Relaxed structures: Ti2PdAl3

In Ti2PdAl3, every Pd atom was replaced by Ni, Zn or Pt. Each began in the structure of Ti2PdAl3, and the atoms and the lattice relaxed within its symmetry.

Ti2PdAl3 (R-3m), spin-polarized, relaxed in vdW-DF-cx (VASP):
{"group": "R-3m", "cell": {"a": 5.18, "c": 12.088}, "sites": [["Al", "9d", 0, 0.5, 0.5], ["Pd", "3a", 0, 0, 0], ["Ti", "6c", 0, 0, 0.3782]]}

Ti2PdAl3 (R-3m), spin-polarized, relaxed in r2SCAN-L (VASP):
{"group": "R-3m", "cell": {"a": 5.219, "c": 12.069}, "sites": [["Al", "9d", 0, 0.5, 0.5], ["Pd", "3a", 0, 0, 0], ["Ti", "6c", 0, 0, 0.3796]]}

Ti2PdAl3 (R-3m), spin-polarized, relaxed in HISS (our DFT code):
{"group": "R-3m", "cell": {"a": 5.195, "c": 12.068}, "sites": [["Al", "9d", 0, 0.5, 0.5], ["Pd", "3a", 0, 0, 0], ["Ti", "6c", 0, 0, 0.3789]]}

Ti2NiAl3 (R-3m), relaxed in HISS (our DFT code) (doubtful: a missing or small moment may come from starting with too little spin, or none):
{"group": "R-3m", "cell": {"a": 5.099, "c": 11.618}, "sites": [["Al", "9d", 0, 0.5, 0.5], ["Ni", "3a", 0, 0, 0], ["Ti", "6c", 0, 0, 0.3771]]}

Ti2ZnAl3 (R-3m), relaxed in PBEsol (our DFT code):
{"group": "R-3m", "cell": {"a": 5.118, "c": 12.129}, "sites": [["Al", "9d", 0, 0.5, 0.5], ["Ti", "6c", 0, 0, 0.3771], ["Zn", "3a", 0, 0, 0]]}

Ti2ZnAl3 (R-3m), relaxed in HSE06 (our DFT code) (doubtful: a missing or small moment may come from starting with too little spin, or none):
{"group": "R-3m", "cell": {"a": 5.136, "c": 12.205}, "sites": [["Al", "9d", 0, 0.5, 0.5], ["Ti", "6c", 0, 0, 0.3773], ["Zn", "3a", 0, 0, 0]]}

Ti2ZnAl3 (R-3m), relaxed in HISS (our DFT code) (doubtful: a missing or small moment may come from starting with too little spin, or none):
{"group": "R-3m", "cell": {"a": 5.122, "c": 12.138}, "sites": [["Al", "9d", 0, 0.5, 0.5], ["Ti", "6c", 0, 0, 0.378], ["Zn", "3a", 0, 0, 0]]}

Ti2PtAl3 (R-3m), relaxed in vdW-DF-cx (VASP):
{"group": "R-3m", "cell": {"a": 5.141, "c": 12.215}, "sites": [["Al", "9d", 0, 0.5, 0.5], ["Pt", "3a", 0, 0, 0], ["Ti", "6c", 0, 0, 0.3746]]}

Ti2PtAl3 (R-3m), relaxed in r2SCAN-L (VASP) (doubtful: a missing or small moment may come from starting with too little spin, or none):
{"group": "R-3m", "cell": {"a": 5.14, "c": 12.238}, "sites": [["Al", "9d", 0, 0.5, 0.5], ["Pt", "3a", 0, 0, 0], ["Ti", "6c", 0, 0, 0.3751]]}

Ti2PtAl3 (R-3m), relaxed in HISS (our DFT code) (doubtful: a missing or small moment may come from starting with too little spin, or none):
{"group": "R-3m", "cell": {"a": 5.133, "c": 12.112}, "sites": [["Al", "9d", 0, 0.5, 0.5], ["Pt", "3a", 0, 0, 0], ["Ti", "6c", 0, 0, 0.3758]]}

Ti2NiAl3 (R-3m), held on the lattice of Ti2PdAl3, relaxed in r2SCAN (our DFT code) (doubtful: a missing or small moment may come from starting with too little spin, or none):
{"group": "R-3m", "cell": {"a": 5.203, "c": 12.1}, "sites": [["Al", "9d", 0, 0.5, 0.5], ["Ni", "3a", 0, 0, 0], ["Ti", "6c", 0, 0, 0.3751]]}

Ti2NiAl3 (R-3m), held on the lattice of Ti2PdAl3, relaxed in PBEsol (our DFT code):
{"group": "R-3m", "cell": {"a": 5.165, "c": 12.065}, "sites": [["Al", "9d", 0, 0.5, 0.5], ["Ni", "3a", 0, 0, 0], ["Ti", "6c", 0, 0, 0.375]]}

Ti2NiAl3 (R-3m), held on the lattice of Ti2PdAl3, relaxed in HSE06 (our DFT code) (doubtful: a missing or small moment may come from starting with too little spin, or none):
{"group": "R-3m", "cell": {"a": 5.208, "c": 12.059}, "sites": [["Al", "9d", 0, 0.5, 0.5], ["Ni", "3a", 0, 0, 0], ["Ti", "6c", 0, 0, 0.3765]]}

Ti2NiAl3 (R-3m), held on the lattice of Ti2PdAl3, relaxed in HISS (our DFT code) (doubtful: a missing or small moment may come from starting with too little spin, or none):
{"group": "R-3m", "cell": {"a": 5.195, "c": 12.062}, "sites": [["Al", "9d", 0, 0.5, 0.5], ["Ni", "3a", 0, 0, 0], ["Ti", "6c", 0, 0, 0.3781]]}
